Relaxed structures from a DFT study of Se on Ga's site in free-standing monolayer GaSe

They can include metastable forms and reference structures, such as a clean host or a free molecule. Learned potentials proposed many of the starting structures, and made any amorphous part.

A slab (Ga71Se73, charge +1), relaxed in r2SCAN+rVV10:
144
Lattice="22.5035 0 0 -11.2517 19.4886 0 0 0 21" pbc="T T F"
Se 3.751 2.219 8.061
Se 7.504 2.168 8.119
Se 11.252 2.166 8.12
Se 15 2.167 8.121
Se 18.752 2.219 8.065
Se 0 2.321 8.099
Se -1.877 5.441 8.117
Se 1.877 5.44 8.118
Se 5.629 5.428 8.108
Se 9.377 5.411 8.115
Se 13.126 5.411 8.115
Se 16.874 5.427 8.111
Se -3.75 8.677 8.107
Se 0 8.676 8.118
Se 3.75 8.677 8.106
Se 7.501 8.66 8.113
Se 11.252 8.654 8.118
Se 15.003 8.659 8.113
Se -5.621 11.906 8.119
Se -1.874 11.921 8.117
Se 1.875 11.922 8.117
Se 5.622 11.907 8.12
Se 9.371 11.895 8.126
Se 13.133 11.895 8.125
Se -7.483 15.13 8.08
Se 7.483 15.131 8.084
Se 11.251 15.123 8.116
Se -3.749 15.164 8.122
Se 0.001 15.166 8.116
Se 3.75 15.164 8.125
Se -9.303 18.346 8.135
Se 9.304 18.345 8.137
Se -5.606 18.398 8.089
Se -1.871 18.412 8.123
Se 1.872 18.412 8.125
Se 5.606 18.398 8.093
Ga 0.001 0.087 8.738
Ga 3.828 0.082 9.206
Ga 18.676 0.08 9.208
Ga 7.511 0.006 9.277
Ga 11.252 0.009 9.289
Ga 14.993 0.006 9.28
Ga 1.949 3.319 9.342
Ga 5.637 3.271 9.268
Ga 9.382 3.253 9.281
Ga 13.121 3.253 9.282
Ga 16.866 3.271 9.271
Ga 20.555 3.32 9.344
Ga -3.758 6.522 9.278
Ga 0 6.52 9.295
Ga 3.759 6.522 9.277
Ga 7.506 6.498 9.277
Ga 11.252 6.488 9.28
Ga 14.997 6.498 9.278
Ga 5.625 9.737 9.277
Ga 9.374 9.722 9.282
Ga 13.129 9.722 9.282
Ga 16.879 9.737 9.277
Ga -1.876 9.755 9.279
Ga 1.877 9.755 9.279
Ga 11.252 12.942 9.288
Ga -7.49 12.972 9.281
Ga -3.747 12.993 9.281
Ga 0 13.001 9.28
Ga 3.747 12.993 9.282
Ga 7.49 12.972 9.282
Ga 9.356 16.114 9.292
Ga 13.149 16.113 9.289
Ga -5.629 16.233 9.269
Ga -1.869 16.246 9.281
Ga 1.869 16.246 9.283
Ga 5.629 16.233 9.273
Se 11.253 18.46 11.087
Ga 3.823 0.122 11.619
Ga 18.681 0.12 11.622
Ga 7.493 0.01 11.713
Ga 11.251 0.01 11.722
Ga 15.01 0.01 11.717
Ga 9.377 3.249 11.713
Ga 13.125 3.249 11.714
Ga 5.616 3.267 11.705
Ga 16.887 3.267 11.708
Ga -3.74 6.51 11.709
Ga 0 6.511 11.728
Ga 3.74 6.511 11.707
Ga 7.501 6.492 11.708
Ga 11.252 6.484 11.713
Ga 15.002 6.492 11.709
Ga 5.62 9.73 11.709
Ga 9.373 9.716 11.714
Ga 13.13 9.716 11.714
Ga 16.883 9.73 11.708
Ga -1.876 9.756 11.711
Ga 1.876 9.756 11.711
Ga 11.252 12.935 11.722
Ga -3.747 12.994 11.712
Ga 0 13.004 11.713
Ga 3.747 12.994 11.713
Ga 7.484 12.952 11.721
Ga 15.02 12.953 11.719
Ga 9.301 16.053 11.721
Ga 13.202 16.053 11.719
Ga -5.63 16.23 11.704
Ga -1.87 16.249 11.712
Ga 1.87 16.249 11.713
Ga 5.629 16.231 11.708
Ga -1.786 3.244 11.774
Ga 1.786 3.241 11.771
Se -9.436 18.405 12.631
Se 9.44 18.405 12.631
Se 0 2.137 12.845
Se 3.741 2.185 12.876
Se 7.487 2.17 12.865
Se 11.251 2.169 12.881
Se 15.015 2.17 12.867
Se 18.763 2.185 12.877
Se -1.884 5.445 12.877
Se 1.884 5.443 12.874
Se 5.62 5.42 12.864
Se 9.373 5.409 12.875
Se 13.13 5.409 12.876
Se 16.883 5.421 12.866
Se 11.252 8.648 12.877
Se -3.749 8.672 12.874
Se 0 8.686 12.873
Se 3.749 8.671 12.874
Se 7.496 8.652 12.875
Se 15.007 8.653 12.875
Se -5.614 11.894 12.875
Se -1.875 11.924 12.874
Se 1.875 11.924 12.875
Se 5.614 11.893 12.876
Se 9.369 11.885 12.879
Se 13.135 11.885 12.878
Se -7.446 15.103 12.937
Se 7.446 15.103 12.939
Se 11.252 15.12 12.883
Se -3.754 15.171 12.866
Se -0.001 15.17 12.879
Se 3.753 15.171 12.868
Se -5.692 18.408 12.854
Se -1.89 18.412 12.877
Se 1.889 18.412 12.878
Se 5.691 18.409 12.858

A slab (Ga71Se73, charge +1), relaxed in r2SCAN+rVV10:
144
Lattice="22.5035 0 0 -11.2517 19.4886 0 0 0 21" pbc="T T F"
Se 3.81 2.2 7.796
Se 0.018 2.288 7.848
Se -9.261 18.359 7.849
Se 7.549 2.175 7.893
Se 11.285 2.167 7.943
Se -1.889 5.424 7.919
Se 5.659 5.449 7.892
Se 9.405 5.43 7.928
Se 1.9 5.481 7.85
Se -0.003 8.677 7.926
Se 3.768 8.699 7.921
Se 7.519 8.689 7.942
Se -1.876 11.909 7.944
Se -7.499 15.141 7.92
Se -3.739 15.147 7.927
Se -5.555 18.393 7.851
Se -1.835 18.402 7.922
Se 18.729 2.093 8.028
Se 15.018 2.156 7.986
Se 13.144 5.415 7.963
Se 16.881 5.395 7.982
Se -3.759 8.658 7.961
Se 11.261 8.675 7.963
Se 15.003 8.662 7.971
Se -5.633 11.905 7.962
Se 1.883 11.925 7.955
Se 5.637 11.941 7.969
Se 9.376 11.928 7.986
Se 13.113 11.922 7.983
Se 0.017 15.157 7.956
Se 3.776 15.173 8.007
Se 11.178 15.173 8.028
Se 1.907 18.399 7.969
Se 7.533 15.206 8.102
Se 5.684 18.409 8.102
Se 9.407 18.423 8.16
Ga 0.163 0.094 8.754
Ga 3.859 0.046 8.953
Ga 1.97 3.319 8.952
Ga 5.677 3.278 9.021
Ga 7.546 0.009 9.051
Ga 11.278 0.002 9.106
Ga 9.412 3.263 9.082
Ga 13.141 3.252 9.13
Ga 20.581 3.271 9.061
Ga 0.008 6.508 9.055
Ga 3.781 6.531 9.051
Ga 7.532 6.519 9.082
Ga 11.269 6.506 9.115
Ga 15.005 6.497 9.135
Ga 18.747 6.499 9.122
Ga -1.878 9.748 9.106
Ga 13.129 9.746 9.135
Ga 16.874 9.742 9.13
Ga 1.881 9.754 9.093
Ga 5.641 9.766 9.106
Ga 9.387 9.755 9.129
Ga -3.748 12.988 9.106
Ga 0 12.992 9.114
Ga 3.754 12.998 9.143
Ga 15.002 12.986 9.122
Ga -5.612 16.242 9.056
Ga -1.864 16.24 9.094
Ga 1.882 16.241 9.144
Ga 13.123 16.187 9.062
Ga 15 0.003 9.173
Ga 16.866 3.243 9.167
Ga 7.503 12.988 9.173
Ga 11.242 12.985 9.167
Ga 5.617 16.235 9.244
Ga 18.751 0.008 9.36
Ga 9.383 16.234 9.36
Se 0.083 0.049 11.32
Ga 3.88 0.081 11.371
Ga 2.01 3.32 11.37
Ga 7.52 0.015 11.486
Ga 11.237 0.002 11.538
Ga 5.678 3.278 11.457
Ga 9.401 3.263 11.514
Ga 20.516 3.254 11.481
Ga 0.007 6.491 11.486
Ga 3.773 6.505 11.486
Ga 7.527 6.51 11.513
Ga 11.264 6.503 11.547
Ga -1.882 9.738 11.537
Ga 1.87 9.733 11.525
Ga 5.62 9.731 11.538
Ga -3.759 12.99 11.537
Ga -0.016 12.983 11.545
Ga 13.076 16.138 11.482
Ga -5.628 16.249 11.487
Ga -1.888 16.241 11.525
Ga 16.865 3.23 11.601
Ga 13.131 3.252 11.562
Ga 15.004 6.497 11.567
Ga 18.746 6.484 11.558
Ga 9.383 9.745 11.562
Ga 13.129 9.745 11.567
Ga 16.872 9.741 11.563
Ga 3.73 12.975 11.577
Ga 7.464 12.951 11.6
Ga 11.23 12.99 11.601
Ga 14.988 12.993 11.558
Ga 1.85 16.232 11.577
Ga 3.696 19.477 11.6
Ga 5.583 16.215 11.673
Ga 9.284 16.307 11.81
Ga 7.514 19.375 11.81
Se 0.092 2.155 12.481
Se -9.342 18.491 12.481
Se 3.783 2.185 12.603
Se 7.506 2.175 12.647
Se 1.884 5.388 12.639
Se 5.637 5.412 12.647
Se -5.644 18.426 12.64
Se 11.242 2.167 12.701
Se -1.831 5.372 12.684
Se 9.379 5.415 12.69
Se 13.127 5.417 12.722
Se 16.883 5.413 12.733
Se -3.743 8.649 12.712
Se -0.003 8.629 12.677
Se 3.739 8.632 12.681
Se 7.498 8.652 12.7
Se 11.255 8.659 12.722
Se 15.005 8.663 12.729
Se -5.633 11.923 12.712
Se -1.893 11.899 12.704
Se 1.845 11.879 12.709
Se 5.587 11.858 12.739
Se 13.13 11.914 12.733
Se -0.041 15.146 12.71
Se -7.515 15.217 12.685
Se -3.78 15.171 12.677
Se -1.907 18.41 12.682
Se 1.811 18.398 12.74
Se 14.984 2.166 12.753
Se 18.766 2.177 12.776
Se 9.368 11.893 12.752
Se 3.685 15.12 12.771
Se 7.427 15.055 12.813
Se 11.268 15.162 12.777
Se 5.5 18.392 12.813
Se 9.063 18.224 13.204

A slab (Ga71Se73, charge +1, net moment 2 μB), relaxed in r2SCAN+rVV10:
144
Lattice="22.5035 0 0 -11.2517 19.4886 0 0 0 21" pbc="T T F"
Se -7.468 15.115 8.042
Se -9.245 18.33 7.988
Se -5.572 18.399 8.043
Se 0.009 2.207 8.129
Se 3.753 2.209 8.072
Se 7.512 2.172 8.101
Se 11.261 2.167 8.11
Se 15.011 2.165 8.125
Se 1.875 5.416 8.131
Se 5.633 5.425 8.104
Se 9.382 5.416 8.106
Se 13.132 5.411 8.113
Se 16.883 5.406 8.124
Se -3.744 8.649 8.114
Se 0 8.655 8.118
Se 3.75 8.665 8.108
Se 7.502 8.661 8.107
Se 11.253 8.656 8.106
Se 15.006 8.653 8.109
Se -5.616 11.891 8.099
Se -1.87 11.903 8.105
Se 1.877 11.909 8.111
Se 5.623 11.91 8.108
Se 9.37 11.899 8.104
Se 13.126 11.898 8.1
Se -3.735 15.149 8.089
Se 11.215 15.135 8.075
Se 0.009 15.157 8.106
Se 3.757 15.161 8.119
Se 7.499 15.158 8.133
Se -1.853 18.407 8.099
Se 1.89 18.407 8.115
Se 9.346 18.378 8.129
Se 18.761 2.16 8.164
Se -1.868 5.393 8.15
Se 5.648 18.41 8.153
Ga -11.145 19.429 8.89
Ga 3.837 0.034 9.165
Ga 7.53 0.004 9.249
Ga 15.013 12.966 9.249
Ga 13.142 16.15 9.167
Ga -5.613 16.233 9.221
Ga 11.266 0.004 9.271
Ga 15 0.005 9.29
Ga 18.739 0.018 9.342
Ga 1.91 3.27 9.304
Ga 5.647 3.267 9.258
Ga 9.389 3.255 9.268
Ga 13.13 3.251 9.279
Ga 16.865 3.255 9.302
Ga 20.605 3.253 9.342
Ga 0.003 6.505 9.295
Ga 3.764 6.509 9.273
Ga 7.512 6.501 9.27
Ga 11.256 6.494 9.272
Ga 15.001 6.493 9.278
Ga 18.748 6.496 9.288
Ga -1.874 9.743 9.275
Ga 1.877 9.746 9.274
Ga 5.628 9.744 9.269
Ga 9.378 9.734 9.27
Ga 13.128 9.731 9.267
Ga 16.881 9.731 9.27
Ga -3.745 12.984 9.259
Ga 0.002 12.992 9.269
Ga 3.75 12.991 9.275
Ga 7.497 12.975 9.274
Ga 11.246 12.965 9.259
Ga -1.865 16.24 9.259
Ga 1.877 16.241 9.276
Ga 5.62 16.234 9.297
Ga 9.375 16.202 9.307
Se -11.139 19.41 11.394
Ga 3.86 0.077 11.582
Ga 13.117 16.109 11.584
Ga 7.513 0.01 11.684
Ga 11.246 0.005 11.704
Ga 14.976 0.006 11.721
Ga 1.87 3.295 11.738
Ga 5.638 3.269 11.693
Ga 9.383 3.255 11.7
Ga 13.124 3.252 11.712
Ga 16.866 3.255 11.735
Ga 0 6.519 11.725
Ga 3.767 6.52 11.704
Ga 7.511 6.5 11.702
Ga 11.254 6.495 11.705
Ga 14.997 6.498 11.711
Ga 18.736 6.516 11.719
Ga 5.627 9.744 11.701
Ga 9.378 9.735 11.702
Ga 13.125 9.736 11.699
Ga 16.871 9.746 11.703
Ga -1.881 9.754 11.707
Ga 1.875 9.752 11.707
Ga -3.755 12.993 11.69
Ga -0.006 12.996 11.701
Ga 3.744 12.989 11.707
Ga 7.489 12.965 11.705
Ga 11.24 12.972 11.693
Ga 14.999 12.977 11.684
Ga -5.626 16.24 11.652
Ga -1.878 16.244 11.691
Ga 1.864 16.241 11.709
Ga 5.606 16.229 11.727
Ga 9.331 16.222 11.741
Ga -1.884 3.281 11.776
Ga 7.468 19.48 11.776
Se -9.371 18.404 12.6
Se 3.753 2.16 12.844
Se -7.511 15.178 12.828
Se -3.771 15.17 12.838
Se 11.259 15.159 12.843
Se -5.65 18.405 12.826
Se 7.497 2.166 12.851
Se 11.246 2.166 12.868
Se 14.992 2.167 12.886
Se 18.744 2.171 12.908
Se 5.631 5.418 12.864
Se 9.378 5.414 12.867
Se 13.124 5.416 12.872
Se 16.871 5.423 12.884
Se -1.886 5.455 12.895
Se 1.894 5.455 12.883
Se -3.758 8.679 12.874
Se -0.003 8.681 12.876
Se 3.753 8.673 12.87
Se 7.501 8.662 12.865
Se 11.253 8.661 12.866
Se 14.999 8.666 12.867
Se -5.634 11.921 12.856
Se -1.886 11.921 12.863
Se 1.867 11.914 12.867
Se 5.617 11.901 12.87
Se 9.376 11.903 12.865
Se 13.125 11.913 12.851
Se 7.474 15.119 12.885
Se -0.015 15.161 12.863
Se 3.732 15.151 12.878
Se -1.89 18.407 12.857
Se 1.856 18.404 12.876
Se 5.585 18.395 12.896
Se 0.009 2.347 13.006
Se 9.218 18.306 13.012

A slab (Ga71Se73, charge +1), relaxed in r2SCAN+rVV10:
144
Lattice="22.5035 0 0 -11.2517 19.4886 0 0 0 21" pbc="T T F"
Se 3.756 2.17 8.096
Se 7.5 2.166 8.105
Se 11.251 2.167 8.087
Se 15.001 2.167 8.103
Se 18.747 2.172 8.091
Se -1.874 5.421 8.095
Se 1.873 5.42 8.096
Se 5.626 5.412 8.104
Se 9.376 5.413 8.087
Se 13.125 5.413 8.086
Se 16.876 5.413 8.102
Se -3.751 8.665 8.085
Se 0 8.657 8.104
Se 3.751 8.664 8.085
Se 7.502 8.659 8.085
Se 11.251 8.659 8.085
Se 15 8.66 8.085
Se -5.623 11.908 8.085
Se -1.875 11.911 8.088
Se 1.874 11.911 8.087
Se 5.623 11.907 8.085
Se 9.377 11.907 8.1
Se 13.127 11.907 8.101
Se 11.253 15.147 8.087
Se -7.493 15.155 8.093
Se -3.755 15.161 8.105
Se 0 15.158 8.088
Se 3.755 15.161 8.103
Se 7.493 15.155 8.09
Se -5.622 18.402 8.097
Se -1.873 18.406 8.088
Se 1.872 18.406 8.087
Se 5.621 18.402 8.093
Se -0.001 2.143 8.342
Se -9.395 18.415 8.341
Se 9.395 18.416 8.335
Ga 11.251 0.005 9.249
Ga 11.251 6.495 9.25
Ga 5.63 9.741 9.246
Ga 16.873 9.741 9.246
Ga 3.836 0.044 9.3
Ga 7.517 0 9.258
Ga 14.986 0 9.256
Ga 18.667 0.045 9.292
Ga 1.955 3.302 9.301
Ga 5.637 3.255 9.27
Ga 9.384 3.254 9.255
Ga 13.118 3.254 9.253
Ga 16.865 3.256 9.267
Ga 20.546 3.304 9.301
Ga -3.759 6.512 9.255
Ga -0.001 6.5 9.271
Ga 3.758 6.511 9.256
Ga 7.51 6.499 9.253
Ga 14.992 6.5 9.252
Ga -1.88 9.749 9.253
Ga 1.88 9.749 9.252
Ga 9.377 9.732 9.251
Ga 13.125 9.732 9.251
Ga -7.492 12.977 9.254
Ga -3.749 12.987 9.253
Ga 0 12.993 9.25
Ga 3.749 12.987 9.252
Ga 7.492 12.978 9.253
Ga 11.251 12.976 9.264
Ga 9.371 16.141 9.289
Ga 13.133 16.139 9.295
Ga -5.624 16.238 9.27
Ga -1.869 16.243 9.254
Ga 1.869 16.242 9.253
Ga 5.623 16.239 9.268
Ga 11.25 19.486 9.445
Ga 3.896 0.045 11.71
Ga 7.542 0.001 11.693
Ga 11.252 0.006 11.682
Ga 14.963 0.002 11.691
Ga 18.607 0.049 11.701
Ga 5.64 3.257 11.708
Ga 9.386 3.256 11.686
Ga 13.116 3.257 11.685
Ga 16.861 3.259 11.705
Ga 1.983 3.357 11.711
Ga 20.517 3.358 11.711
Ga -3.774 6.535 11.689
Ga -0.001 6.516 11.705
Ga 3.772 6.534 11.69
Ga 7.513 6.5 11.685
Ga 11.251 6.495 11.683
Ga 14.989 6.501 11.684
Ga 5.631 9.742 11.678
Ga 9.378 9.729 11.683
Ga 13.124 9.729 11.683
Ga 16.872 9.742 11.679
Ga -1.881 9.754 11.684
Ga 1.881 9.755 11.684
Ga -7.481 12.954 11.689
Ga -3.746 12.984 11.685
Ga 0 12.993 11.682
Ga 3.746 12.984 11.683
Ga 7.482 12.956 11.688
Ga 11.252 12.97 11.703
Ga 9.344 16.084 11.699
Ga 13.163 16.082 11.705
Ga -5.611 16.231 11.704
Ga -1.865 16.241 11.686
Ga 1.865 16.241 11.685
Ga 5.611 16.232 11.702
Se 22.502 -0.002 12.1
Se 11.252 2.166 12.849
Se 14.988 2.167 12.85
Se 13.123 5.416 12.849
Se 16.868 5.426 12.849
Se 0 8.68 12.847
Se 7.501 8.661 12.847
Se 11.251 8.657 12.848
Se 15.001 8.661 12.847
Se -1.872 11.913 12.848
Se 1.872 11.913 12.848
Se 9.37 11.895 12.847
Se 13.133 11.894 12.847
Se -3.737 15.15 12.848
Se 0.001 15.154 12.849
Se 3.738 15.151 12.846
Se 9.113 18.248 12.85
Se 3.768 2.178 12.915
Se 7.515 2.167 12.852
Se 18.732 2.178 12.912
Se -0.003 2.492 12.867
Se 5.633 5.426 12.85
Se 9.38 5.416 12.85
Se -1.903 5.486 12.891
Se 1.901 5.485 12.891
Se -3.759 8.683 12.853
Se 3.759 8.684 12.853
Se -5.613 11.893 12.853
Se 5.614 11.895 12.851
Se -7.456 15.1 12.891
Se 7.458 15.105 12.887
Se 11.251 15.129 12.91
Se -9.11 18.241 12.857
Se -5.559 18.393 12.892
Se -1.855 18.403 12.855
Se 1.857 18.403 12.854
Se 5.562 18.394 12.888

A slab (Ga71Se73, charge +2, net moment 1 μB), relaxed in HSE06:
144
Lattice="22.6561 0 0 -11.328 19.6207 0 0 0 21" pbc="T T F"
Se -7.519 15.217 8.019
Se 7.52 15.217 8.02
Se 11.328 15.192 7.964
Se -9.342 18.455 8.037
Se 9.344 18.456 8.039
Se 3.771 2.222 8.085
Se 7.551 2.184 8.105
Se 11.328 2.179 8.102
Se 15.104 2.184 8.106
Se 18.885 2.223 8.087
Se -1.878 5.444 8.143
Se 1.878 5.444 8.142
Se 9.438 5.441 8.095
Se 13.218 5.441 8.096
Se 5.66 5.451 8.107
Se 16.996 5.452 8.109
Se -3.767 8.712 8.1
Se 0 8.713 8.116
Se 3.767 8.712 8.098
Se 7.544 8.701 8.081
Se 11.328 8.696 8.074
Se 15.112 8.702 8.083
Se -5.649 11.969 8.072
Se -1.883 11.987 8.09
Se 1.883 11.986 8.089
Se 5.65 11.968 8.07
Se 9.428 11.951 8.051
Se 13.229 11.952 8.052
Se -3.767 15.258 8.074
Se 0 15.263 8.085
Se 3.768 15.258 8.074
Se -5.646 18.532 8.062
Se -1.885 18.537 8.097
Se 1.885 18.537 8.097
Se 5.646 18.532 8.062
Se 0 2.212 8.227
Ga 11.33 19.519 8.742
Ga 9.439 16.213 9.133
Ga 13.219 16.213 9.131
Ga 7.568 0.006 9.249
Ga 15.088 0.006 9.25
Ga 3.848 0.051 9.187
Ga 18.808 0.05 9.189
Ga 11.328 6.527 9.249
Ga 5.664 9.796 9.242
Ga 9.439 9.774 9.228
Ga 13.217 9.775 9.229
Ga 16.992 9.796 9.244
Ga 7.541 13.037 9.207
Ga 11.328 13.013 9.183
Ga 15.115 13.038 9.208
Ga -3.772 13.074 9.235
Ga 0 13.083 9.246
Ga 3.772 13.074 9.233
Ga -5.656 16.336 9.206
Ga 5.656 16.336 9.207
Ga -1.882 16.351 9.242
Ga 1.883 16.35 9.242
Ga 11.328 0.006 9.259
Ga 1.961 3.312 9.335
Ga 5.689 3.289 9.266
Ga 9.449 3.274 9.261
Ga 13.206 3.274 9.261
Ga 16.966 3.29 9.267
Ga 20.695 3.312 9.336
Ga 7.561 6.536 9.255
Ga 15.094 6.537 9.257
Ga 0.001 6.56 9.299
Ga 3.788 6.553 9.271
Ga 18.868 6.554 9.273
Ga -1.889 9.816 9.261
Ga 1.889 9.816 9.259
Se 11.329 19.473 11.526
Ga 3.864 0.103 11.632
Ga 18.793 0.102 11.633
Ga 11.328 13.006 11.647
Ga 9.452 16.171 11.575
Ga 13.205 16.169 11.574
Ga 7.556 0.013 11.711
Ga 11.328 0.007 11.718
Ga 15.1 0.013 11.712
Ga 5.682 3.293 11.729
Ga 9.448 3.274 11.719
Ga 13.207 3.274 11.72
Ga 16.972 3.294 11.73
Ga 7.564 6.54 11.713
Ga 11.328 6.53 11.708
Ga 15.091 6.541 11.715
Ga -3.802 6.582 11.731
Ga 3.802 6.581 11.729
Ga -1.894 9.835 11.718
Ga 1.895 9.834 11.717
Ga 5.676 9.814 11.7
Ga 9.441 9.779 11.685
Ga 13.214 9.779 11.686
Ga 16.981 9.814 11.702
Ga 7.555 13.046 11.668
Ga 15.102 13.047 11.669
Ga -3.78 13.087 11.692
Ga 0 13.094 11.703
Ga 3.781 13.086 11.691
Ga -5.668 16.344 11.662
Ga 5.669 16.344 11.662
Ga -1.888 16.356 11.699
Ga 1.888 16.356 11.699
Ga -1.922 3.364 11.79
Ga 1.922 3.363 11.789
Ga 0.001 6.589 11.754
Se -9.505 18.473 12.665
Se 9.507 18.474 12.667
Se -5.675 12.004 12.849
Se 5.676 12.003 12.847
Se 9.443 11.974 12.826
Se 13.213 11.975 12.827
Se 11.329 15.211 12.81
Se -7.572 15.264 12.822
Se -3.799 15.276 12.841
Se 3.799 15.276 12.841
Se 7.573 15.264 12.821
Se -5.721 18.523 12.842
Se 5.722 18.523 12.843
Se 3.777 2.181 12.903
Se 7.549 2.179 12.876
Se 11.327 2.178 12.879
Se 15.106 2.179 12.877
Se 18.879 2.182 12.903
Se 9.442 5.448 12.874
Se 13.213 5.448 12.875
Se -1.906 5.524 12.923
Se 1.907 5.523 12.922
Se 5.67 5.459 12.883
Se 16.986 5.46 12.884
Se 7.556 8.721 12.861
Se 11.328 8.713 12.855
Se 15.1 8.721 12.863
Se -3.788 8.753 12.878
Se 0.001 8.763 12.888
Se 3.789 8.752 12.877
Se -1.895 12.017 12.863
Se 1.896 12.016 12.862
Se 0 15.274 12.859
Se -1.902 18.531 12.866
Se 1.902 18.53 12.866
Se 0 2.452 13.036

A slab (Ga71Se73, charge +2, net moment 1 μB), relaxed in HSE06:
144
Lattice="22.6561 0 0 -11.328 19.6207 0 0 0 21" pbc="T T F"
Se 3.791 2.22 8.075
Se 7.557 2.177 8.109
Se 11.327 2.175 8.113
Se 15.097 2.177 8.109
Se 18.864 2.219 8.077
Se 0 2.31 8.13
Se 9.442 5.441 8.107
Se 13.212 5.441 8.106
Se 5.675 5.46 8.095
Se 16.978 5.46 8.095
Se -3.779 8.737 8.091
Se -0.001 8.746 8.112
Se 3.777 8.737 8.091
Se 7.552 8.711 8.102
Se 11.327 8.703 8.102
Se 15.102 8.711 8.101
Se -5.661 11.982 8.105
Se -1.889 12 8.107
Se 1.887 12 8.107
Se 5.659 11.981 8.105
Se 9.433 11.963 8.104
Se 13.221 11.964 8.104
Se -7.535 15.224 8.069
Se 7.534 15.224 8.069
Se 11.327 15.208 8.088
Se -3.776 15.262 8.11
Se -0.001 15.266 8.106
Se 3.774 15.262 8.111
Se -9.36 18.451 8.1
Se -5.642 18.516 8.078
Se -1.886 18.534 8.116
Se 1.884 18.534 8.116
Se 5.64 18.516 8.078
Se 9.358 18.451 8.1
Se -1.898 5.481 8.173
Se 1.896 5.482 8.17
Ga -0.001 0.025 8.679
Ga 3.854 0.047 9.191
Ga 18.8 0.046 9.191
Ga 7.564 0 9.265
Ga 11.327 0.004 9.277
Ga 15.09 0 9.265
Ga 1.975 3.317 9.295
Ga 5.704 3.298 9.261
Ga 9.449 3.271 9.269
Ga 13.205 3.271 9.269
Ga 16.95 3.299 9.261
Ga 20.681 3.316 9.295
Ga 7.569 6.541 9.264
Ga 11.327 6.529 9.266
Ga 15.085 6.541 9.263
Ga 0 6.6 9.283
Ga 3.83 6.587 9.267
Ga 18.823 6.588 9.267
Ga -1.902 9.83 9.266
Ga 1.9 9.83 9.266
Ga 5.671 9.804 9.26
Ga 9.441 9.781 9.263
Ga 13.213 9.781 9.263
Ga 16.983 9.804 9.26
Ga 7.545 13.047 9.259
Ga 11.327 13.011 9.261
Ga 15.11 13.047 9.259
Ga -3.778 13.079 9.264
Ga -0.001 13.09 9.266
Ga 3.776 13.078 9.264
Ga 9.425 16.202 9.263
Ga 13.229 16.202 9.263
Ga -5.667 16.331 9.252
Ga 5.665 16.331 9.252
Ga -1.883 16.352 9.267
Ga 1.881 16.352 9.267
Se 11.327 18.57 11.11
Ga 3.846 0.088 11.627
Ga 18.808 0.087 11.627
Ga 7.546 0.005 11.727
Ga 11.327 0.005 11.735
Ga 15.108 0.005 11.727
Ga 5.685 3.294 11.722
Ga 9.445 3.268 11.728
Ga 13.208 3.268 11.728
Ga 16.968 3.294 11.722
Ga 7.565 6.536 11.722
Ga 11.327 6.526 11.724
Ga 15.089 6.536 11.722
Ga 0 6.602 11.748
Ga 3.82 6.586 11.72
Ga 18.833 6.587 11.72
Ga -1.903 9.835 11.724
Ga 1.901 9.835 11.724
Ga 5.669 9.8 11.719
Ga 9.441 9.775 11.72
Ga 13.213 9.775 11.72
Ga 16.985 9.8 11.718
Ga 7.539 13.028 11.723
Ga 11.327 13.002 11.721
Ga 15.115 13.028 11.723
Ga -3.779 13.082 11.721
Ga -0.001 13.094 11.723
Ga 3.777 13.082 11.721
Ga 9.375 16.134 11.718
Ga 13.28 16.135 11.718
Ga -5.67 16.331 11.712
Ga 5.668 16.331 11.712
Ga -1.885 16.355 11.722
Ga 1.883 16.354 11.722
Ga -1.875 3.309 11.789
Ga 1.874 3.31 11.787
Se -9.523 18.5 12.64
Se 9.521 18.499 12.641
Se 0 2.143 12.655
Se -1.911 5.507 12.843
Se 1.91 5.506 12.846
Se 3.775 2.187 12.87
Se 7.543 2.178 12.881
Se 11.327 2.178 12.89
Se 15.111 2.178 12.881
Se 18.879 2.187 12.868
Se 9.439 5.441 12.884
Se 13.215 5.441 12.884
Se 5.669 5.455 12.885
Se 16.985 5.455 12.885
Se -3.781 8.739 12.891
Se 3.779 8.739 12.891
Se 7.549 8.708 12.881
Se 11.327 8.701 12.883
Se 15.105 8.708 12.88
Se -0.001 8.765 12.885
Se -5.657 11.973 12.879
Se -1.891 12.007 12.881
Se 1.889 12.007 12.881
Se 5.655 11.973 12.879
Se 9.433 11.957 12.88
Se 13.222 11.957 12.88
Se -7.504 15.197 12.931
Se 7.502 15.197 12.931
Se 11.327 15.201 12.884
Se -3.783 15.271 12.871
Se -0.001 15.27 12.884
Se 3.781 15.271 12.871
Se -5.733 18.528 12.862
Se -1.905 18.532 12.883
Se 1.902 18.532 12.883
Se 5.731 18.528 12.862
